Relaxed structures: Pm-3m Cu3Au(100) on Fm-3m ZrN(100)

4 cells of Cu3Au(100) on 5 of ZrN(100), with [001] along [01-3]; the film is strained by −2.8% and −2.8% in the plane and +3.4% along its normal. The learned potential PET-MAD placed the film on the substrate, for up to three pairs of terminations. DFT then relaxed up to 6 Å on each side of the interface, with the rest of the substrate held and the rest of the film rigid, and the same atoms of each slab alone.

The strained slab of Pm-3m Cu3Au(100) alone (16 Au and 48 Cu atoms), relaxed in r2SCAN+rVV10:
64
Lattice="3.2387 6.4773 0 -6.4773 3.2387 0 0 0 26.88" pbc="T T F"
Cu -3.064 2.79 6.65
Cu -4.435 5.032 6.65
Cu -1.82 5.28 6.65
Cu 0.422 6.652 6.65
Cu -0.2 0.422 6.65
Cu -0.449 3.039 6.65
Cu 1.794 4.409 6.651
Cu -2.067 7.896 6.65
Au -1.632 1.606 8.539
Au -4.871 3.226 8.539
Au -0.013 4.845 8.538
Au -3.251 6.464 8.539
Cu 0.797 2.416 8.702
Cu -2.441 4.035 8.703
Cu 2.416 5.654 8.704
Cu -0.822 7.274 8.704
Cu -0.014 0.793 10.53
Cu -3.249 2.42 10.53
Cu -0.818 3.224 10.53
Cu 1.609 4.039 10.53
Cu -4.064 4.847 10.53
Cu -1.633 5.651 10.53
Cu 0.794 6.466 10.53
Cu -2.437 8.082 10.53
Au -1.631 1.607 12.482
Cu 0.798 2.417 12.482
Au -4.869 3.226 12.482
Cu -2.44 4.036 12.482
Au -0.011 4.846 12.482
Cu 2.418 5.655 12.482
Au -3.25 6.465 12.482
Cu -0.821 7.275 12.482
Cu -0.011 0.797 14.408
Cu -3.25 2.417 14.408
Cu -0.821 3.226 14.408
Cu 1.608 4.036 14.408
Cu -4.06 4.846 14.408
Cu -1.631 5.655 14.408
Cu 0.798 6.465 14.408
Cu -2.44 8.084 14.408
Au -1.63 1.607 16.313
Cu 0.799 2.416 16.323
Au -4.869 3.226 16.313
Cu -2.439 4.035 16.323
Au -0.011 4.845 16.313
Cu 2.418 5.655 16.323
Au -3.25 6.465 16.313
Cu -0.82 7.274 16.323
Cu -0.011 0.794 18.234
Cu -3.25 2.413 18.234
Cu -0.821 3.223 18.233
Cu 1.608 4.032 18.234
Cu -4.06 4.842 18.233
Cu -1.63 5.652 18.234
Cu 0.798 6.461 18.233
Cu -2.441 8.081 18.233
Cu 0.798 2.414 20.027
Cu -2.44 4.034 20.027
Cu 2.418 5.653 20.027
Cu -0.821 7.272 20.027
Au -1.631 1.606 20.174
Au -4.87 3.225 20.174
Au -0.012 4.845 20.174
Au -3.25 6.464 20.174

The interface (16 Au, 48 Cu, 30 N and 30 Zr atoms), relaxed in r2SCAN+rVV10:
124
Lattice="3.2387 6.4773 0 -6.4773 3.2387 0 0 0 40.96" pbc="T T F"
N -6.473 3.24 6.665
N -3.234 3.24 6.665
N 0.004 3.24 6.665
N -3.234 6.478 6.665
N 0.004 6.478 6.665
Zr -1.618 1.62 6.869
Zr -4.856 4.858 6.869
Zr -1.618 4.858 6.869
Zr 1.621 4.858 6.869
Zr -1.618 8.097 6.869
N -1.617 1.619 9.021
N -4.856 4.857 9.021
N -1.617 4.857 9.021
N 1.621 4.857 9.021
N -1.617 8.096 9.021
Zr -3.239 3.237 9.053
Zr -0.001 3.237 9.053
Zr -3.239 6.476 9.053
Zr 0 6.476 9.053
Zr 3.238 6.476 9.053
N 0 0 11.33
Zr -1.619 1.619 11.33
N -3.239 3.239 11.33
N 0 3.239 11.33
Zr -4.858 4.858 11.33
Zr -1.619 4.858 11.33
Zr 1.619 4.858 11.33
N -3.239 6.477 11.33
N 0 6.477 11.33
Zr -1.619 8.097 11.33
Zr 0 0 13.62
N -1.619 1.619 13.62
Zr -3.239 3.239 13.62
Zr 0 3.239 13.62
N -4.858 4.858 13.62
N -1.619 4.858 13.62
N 1.619 4.858 13.62
Zr -3.239 6.477 13.62
Zr 0 6.477 13.62
N -1.619 8.097 13.62
Zr -1.616 1.617 15.913
Zr -4.861 4.854 15.913
Zr -1.62 4.858 15.927
Zr 1.621 4.862 15.913
Zr -1.623 8.099 15.913
N 0 0 15.997
N -3.237 3.242 15.986
N -0.003 3.24 15.986
N -3.236 6.476 15.986
N -0.002 6.475 15.986
N -1.626 1.606 18.098
N -4.872 4.865 18.098
N 1.632 4.852 18.098
N -1.613 8.11 18.098
N -1.62 4.859 18.162
Zr -0.001 0 18.335
Zr -3.231 3.213 18.294
Zr 0.024 3.247 18.294
Zr -3.266 6.469 18.293
Zr -0.009 6.503 18.293
Cu -1.628 4.862 20.276
Au -0.815 2.459 20.93
Au -4.033 4.049 20.928
Au 0.771 5.683 20.933
Au -2.449 7.264 20.931
Cu -3.253 1.627 21.029
Cu 1.606 3.246 21.03
Cu 3.228 6.481 21.167
Cu -1.642 0.823 22.906
Cu 0.803 1.636 22.904
Cu -2.434 3.258 22.858
Cu -0.027 4.063 22.858
Cu 2.409 4.854 22.906
Cu -3.239 5.665 22.859
Cu -0.832 6.471 22.86
Cu -1.622 8.906 22.905
Cu -0.013 0.007 24.831
Cu -3.252 1.626 24.805
Au -0.828 2.448 24.814
Cu 1.606 3.245 24.805
Au -4.049 4.059 24.814
Cu -1.633 4.864 24.787
Au 0.783 5.669 24.814
Au -2.438 7.281 24.814
Cu -1.633 0.816 26.752
Cu 0.796 1.626 26.752
Cu -4.871 2.435 26.752
Cu -2.442 3.245 26.752
Cu -0.013 4.055 26.752
Cu 2.416 4.864 26.752
Cu -3.252 5.674 26.752
Cu -0.823 6.484 26.752
Cu -0.013 0.006 28.679
Cu -3.252 1.626 28.679
Au -0.823 2.435 28.679
Cu 1.606 3.245 28.679
Au -4.062 4.055 28.679
Cu -1.633 4.864 28.679
Au 0.796 5.674 28.679
Au -2.442 7.293 28.679
Cu 0.794 1.625 30.593
Cu -2.445 3.244 30.593
Cu -0.02 4.057 30.593
Cu 2.413 4.864 30.593
Cu -3.259 5.676 30.593
Cu -0.825 6.483 30.593
Cu 1.599 7.296 30.593
Cu -1.639 8.915 30.593
Au -0.822 2.436 32.511
Cu 1.605 3.245 32.523
Au -4.06 4.055 32.511
Cu -1.633 4.864 32.523
Au 0.798 5.675 32.511
Cu 3.225 6.483 32.523
Au -2.441 7.294 32.511
Cu -0.014 8.103 32.523
Cu 0.795 1.623 34.398
Cu -2.444 3.242 34.398
Cu -0.014 4.054 34.398
Cu 2.414 4.862 34.398
Cu -3.253 5.673 34.398
Cu -0.824 6.481 34.398
Cu 1.605 7.292 34.398
Cu -1.633 8.912 34.398

The strained slab of Pm-3m Cu3Au(100) alone (16 Au and 48 Cu atoms), relaxed in r2SCAN+rVV10:
64
Lattice="3.2387 6.4773 0 -6.4773 3.2387 0 0 0 26.88" pbc="T T F"
Au -0.823 2.436 6.671
Au -4.062 4.055 6.671
Au 0.796 5.675 6.671
Au -2.442 7.294 6.671
Cu -0.013 0.007 6.795
Cu -3.252 1.626 6.795
Cu 1.606 3.246 6.795
Cu -1.633 4.865 6.795
Cu -1.633 0.817 8.616
Cu 0.796 1.626 8.616
Cu -4.871 2.436 8.616
Cu -2.442 3.246 8.616
Cu -0.013 4.055 8.616
Cu 2.416 4.865 8.616
Cu -3.252 5.675 8.616
Cu -0.823 6.484 8.616
Cu -0.013 0.007 10.54
Cu -3.252 1.626 10.54
Cu 1.606 3.246 10.54
Cu -1.632 4.865 10.54
Au -0.823 2.436 10.554
Au -4.061 4.055 10.554
Au 0.796 5.675 10.554
Au -2.442 7.294 10.554
Cu -1.632 0.817 12.5
Cu 0.797 1.626 12.5
Cu -4.871 2.436 12.5
Cu -2.442 3.246 12.5
Cu -0.013 4.055 12.5
Cu 2.416 4.865 12.5
Cu -3.252 5.675 12.5
Cu -0.823 6.484 12.5
Cu -0.013 0.007 14.426
Cu -3.252 1.626 14.426
Au -0.823 2.436 14.426
Cu 1.606 3.246 14.426
Au -4.061 4.055 14.426
Cu -1.632 4.865 14.426
Au 0.797 5.675 14.426
Au -2.442 7.294 14.426
Cu -1.639 0.819 16.34
Cu 0.794 1.626 16.34
Cu -4.878 2.438 16.34
Cu -2.444 3.245 16.34
Cu -0.02 4.058 16.34
Cu 2.414 4.864 16.34
Cu -3.258 5.677 16.34
Cu -0.825 6.484 16.34
Cu -0.014 0.007 18.271
Cu -3.252 1.626 18.271
Au -0.821 2.437 18.259
Cu 1.606 3.245 18.271
Au -4.06 4.056 18.259
Cu -1.633 4.865 18.271
Au 0.798 5.675 18.259
Au -2.441 7.295 18.259
Cu -1.633 0.816 20.145
Cu 0.795 1.624 20.145
Cu -4.872 2.435 20.145
Cu -2.443 3.243 20.145
Cu -0.014 4.054 20.145
Cu 2.415 4.862 20.145
Cu -3.252 5.674 20.145
Cu -0.824 6.482 20.145
